Relaxed structures: Fm-3m Pt(111) on Immm LiC(101)

7 cells of Pt(111) on 3 of LiC(101), with [1-21] along [010]; the film is strained by −0.2% and −1.1% in the plane and +1.1% along its normal. The learned potential PET-MAD placed the film on the substrate, for up to three pairs of terminations. DFT then relaxed up to 6 Å on each side of the interface, with the rest of the substrate held and the rest of the film rigid, and the same atoms of each slab alone.

The interface (42 C, 42 Li and 42 Pt atoms), relaxed in r2SCAN+rVV10:
126
Lattice="2.8858 3.8507 0 -9.1502 3.8507 0 0 0 46.08" pbc="T T F"
Li -3.536 2.652 6.97
Li 0.476 2.652 6.97
Li -4.662 6.503 6.97
C -1.488 1.899 7.491
C -7.377 4.753 7.493
C -3.365 4.753 7.493
C 0.647 4.753 7.493
C -6.626 5.75 7.491
C -2.614 5.75 7.491
Li -0.165 0.128 8.205
Li -5.303 3.979 8.205
Li -1.291 3.979 8.205
Li -2.008 1.503 9.754
Li -7.147 5.354 9.754
Li -3.135 5.354 9.754
C 0.087 0.717 10.479
C -5.802 3.572 10.479
C -1.79 3.572 10.479
C 2.222 3.572 10.479
C -5.051 4.568 10.479
C -1.039 4.568 10.479
Li -3.701 2.777 11.188
Li 0.311 2.777 11.188
Li -4.828 6.627 11.188
Li -0.411 0.308 12.729
Li -5.549 4.159 12.729
Li -1.537 4.159 12.729
C -4.202 2.367 13.44
C -0.19 2.367 13.44
C -7.463 3.369 13.44
C -3.451 3.369 13.44
C 0.561 3.369 13.44
C -5.328 6.217 13.44
Li -2.104 1.577 14.151
Li -7.242 5.427 14.151
Li -3.23 5.427 14.151
Li -3.95 2.96 15.702
Li 0.062 2.96 15.702
Li -5.076 6.811 15.702
C -2.603 1.168 16.413
C -1.852 2.17 16.413
C -7.741 5.019 16.413
C -3.729 5.019 16.413
C -6.99 6.021 16.413
C -2.978 6.021 16.413
Li -0.505 0.378 17.124
Li -5.643 4.229 17.124
Li -1.631 4.229 17.124
Li -2.351 1.762 18.675
Li -7.489 5.613 18.675
Li -3.477 5.613 18.675
C -0.253 0.972 19.386
C -6.142 3.821 19.386
C -2.13 3.821 19.386
C 1.882 3.821 19.386
C -5.391 4.823 19.386
C -1.379 4.823 19.386
Li -4.044 3.031 20.097
Li -0.032 3.031 20.097
Li -5.17 6.881 20.097
Li -0.742 0.528 21.636
Li -5.904 4.449 21.646
Li -1.931 4.449 21.623
C -0.575 2.595 22.335
C -4.572 2.66 22.347
C 0.218 3.56 22.273
C -3.817 3.657 22.346
C -7.803 3.659 22.423
C -5.649 6.494 22.398
Li -2.522 1.789 22.864
Li -7.571 5.719 23.122
Li -3.588 5.73 23.155
Li -0.226 3.276 24.471
Li -4.176 3.294 24.587
Li -5.415 7.188 24.703
C -2.821 1.633 24.922
Li -5.948 4.681 25.425
C -7.263 6.268 25.441
C 0.831 1.656 25.531
C -3.913 5.296 25.456
C -3.488 6.531 25.504
Li -1.036 0.697 25.57
Li -1.862 4.791 25.75
C -2.503 2.276 25.962
Pt -6.404 6.349 27.443
Pt -6.673 3.463 27.489
Pt -4.197 4.67 27.492
Pt 0.321 1.342 27.569
Pt -1.966 2.998 27.653
Pt 0.593 4.061 27.9
Pt -4.529 1.937 27.98
Pt -5.771 4.786 29.848
Pt -8.311 3.678 29.869
Pt -1.307 1.504 30.044
Pt 1.226 2.568 30.039
Pt -3.544 3.219 30.082
Pt -1.016 4.233 30.063
Pt -3.269 5.926 30.06
Pt -7.336 4.955 32.237
Pt -4.824 6.079 32.243
Pt -2.912 1.703 32.306
Pt -0.369 2.791 32.301
Pt -5.139 3.36 32.302
Pt 2.175 3.883 32.295
Pt -2.576 4.459 32.315
Pt 0.263 1.341 34.551
Pt -4.483 1.891 34.551
Pt -1.94 2.991 34.551
Pt -6.686 3.541 34.551
Pt 0.604 4.091 34.551
Pt -4.142 4.642 34.551
Pt -6.344 6.292 34.551
Pt -1.319 1.524 36.823
Pt 1.225 2.624 36.823
Pt -3.521 3.174 36.823
Pt -8.267 3.724 36.823
Pt -0.977 4.274 36.823
Pt -5.723 4.824 36.823
Pt -3.179 5.924 36.823
Pt -2.9 1.709 39.135
Pt -0.356 2.809 39.135
Pt -5.102 3.359 39.135
Pt 2.188 3.909 39.135
Pt -2.558 4.459 39.135
Pt -7.304 5.01 39.135
Pt -4.76 6.11 39.135

The slab of Immm LiC(101) alone (42 C and 42 Li atoms), relaxed in r2SCAN+rVV10:
84
Lattice="2.8858 3.8507 0 -9.1502 3.8507 0 0 0 32" pbc="T T F"
Li -3.536 2.652 6.56
Li 0.476 2.652 6.56
Li -4.662 6.503 6.56
C -1.488 1.899 7.082
C -7.377 4.753 7.084
C -3.365 4.753 7.084
C 0.647 4.753 7.084
C -6.626 5.75 7.082
C -2.614 5.75 7.082
Li -0.165 0.128 7.795
Li -5.303 3.979 7.795
Li -1.291 3.979 7.795
Li -2.008 1.503 9.345
Li -7.147 5.354 9.345
Li -3.135 5.354 9.345
C 0.087 0.717 10.069
C -5.802 3.572 10.07
C -1.79 3.572 10.07
C 2.222 3.572 10.07
C -5.051 4.568 10.069
C -1.039 4.568 10.069
Li -3.701 2.777 10.779
Li 0.311 2.777 10.779
Li -4.828 6.627 10.779
Li -0.411 0.308 12.32
Li -5.549 4.159 12.32
Li -1.537 4.159 12.32
C -4.202 2.367 13.031
C -0.19 2.367 13.031
C -7.463 3.369 13.031
C -3.451 3.369 13.031
C 0.561 3.369 13.031
C -5.328 6.217 13.031
Li -2.104 1.577 13.742
Li -7.242 5.427 13.742
Li -3.23 5.427 13.742
Li -3.95 2.96 15.293
Li 0.062 2.96 15.293
Li -5.076 6.811 15.293
C -2.603 1.168 16.004
C -1.852 2.17 16.004
C -7.741 5.019 16.004
C -3.729 5.019 16.004
C -6.99 6.021 16.004
C -2.978 6.021 16.004
Li -0.505 0.378 16.715
Li -5.643 4.229 16.715
Li -1.631 4.229 16.715
Li -2.351 1.762 18.265
Li -7.489 5.613 18.265
Li -3.477 5.613 18.265
C -0.253 0.972 18.976
C -6.142 3.821 18.976
C -2.13 3.821 18.976
C 1.882 3.821 18.976
C -5.391 4.823 18.976
C -1.379 4.823 18.976
Li -4.044 3.031 19.687
Li -0.032 3.031 19.687
Li -5.17 6.881 19.687
Li -0.758 0.568 21.238
Li -5.896 4.418 21.238
Li -1.884 4.418 21.238
C -4.546 2.626 21.951
C -0.534 2.626 21.951
C -7.808 3.626 21.95
C -3.796 3.626 21.95
C 0.216 3.626 21.95
C -5.673 6.476 21.951
Li -2.45 1.836 22.663
Li -7.588 5.686 22.663
Li -3.576 5.686 22.663
Li -4.288 3.213 24.221
Li -0.276 3.213 24.221
Li -5.414 7.064 24.221
C -2.956 1.434 24.94
C 1.056 1.434 24.94
C -2.207 2.434 24.94
C 1.805 2.434 24.94
C -4.082 5.285 24.94
C -3.333 6.285 24.94
Li -0.895 0.671 25.453
Li -6.034 4.521 25.453
Li -2.022 4.521 25.453

The strained slab of Fm-3m Pt(111) alone (42 Pt atoms), relaxed in r2SCAN+rVV10:
42
Lattice="2.8858 3.8507 0 -9.1502 3.8507 0 0 0 25.6" pbc="T T F"
Pt 0.206 1.316 7.124
Pt -1.996 2.966 7.124
Pt -6.742 3.517 7.124
Pt 0.548 4.067 7.124
Pt -4.198 4.617 7.124
Pt -1.654 5.717 7.124
Pt -6.4 6.267 7.124
Pt -1.366 1.491 9.421
Pt 1.177 2.591 9.421
Pt -3.568 3.142 9.421
Pt -8.315 3.691 9.421
Pt -1.024 4.242 9.421
Pt -5.77 4.792 9.421
Pt -3.226 5.892 9.421
Pt -2.945 1.686 11.68
Pt -0.401 2.786 11.68
Pt -5.147 3.336 11.68
Pt 2.143 3.886 11.68
Pt -2.603 4.436 11.68
Pt -7.349 4.986 11.68
Pt -4.805 6.086 11.68
Pt 0.223 1.325 13.934
Pt -1.979 2.975 13.934
Pt -6.725 3.525 13.934
Pt 0.565 4.075 13.934
Pt -4.181 4.625 13.934
Pt -1.637 5.725 13.934
Pt -6.383 6.275 13.934
Pt -1.358 1.507 16.207
Pt 1.186 2.607 16.207
Pt -3.56 3.157 16.207
Pt -8.306 3.707 16.207
Pt -1.016 4.258 16.207
Pt -5.762 4.808 16.207
Pt -3.218 5.908 16.207
Pt -2.939 1.692 18.519
Pt -0.396 2.793 18.519
Pt -5.141 3.343 18.519
Pt 2.148 3.893 18.519
Pt -2.598 4.443 18.519
Pt -7.344 4.993 18.519
Pt -4.8 6.093 18.519
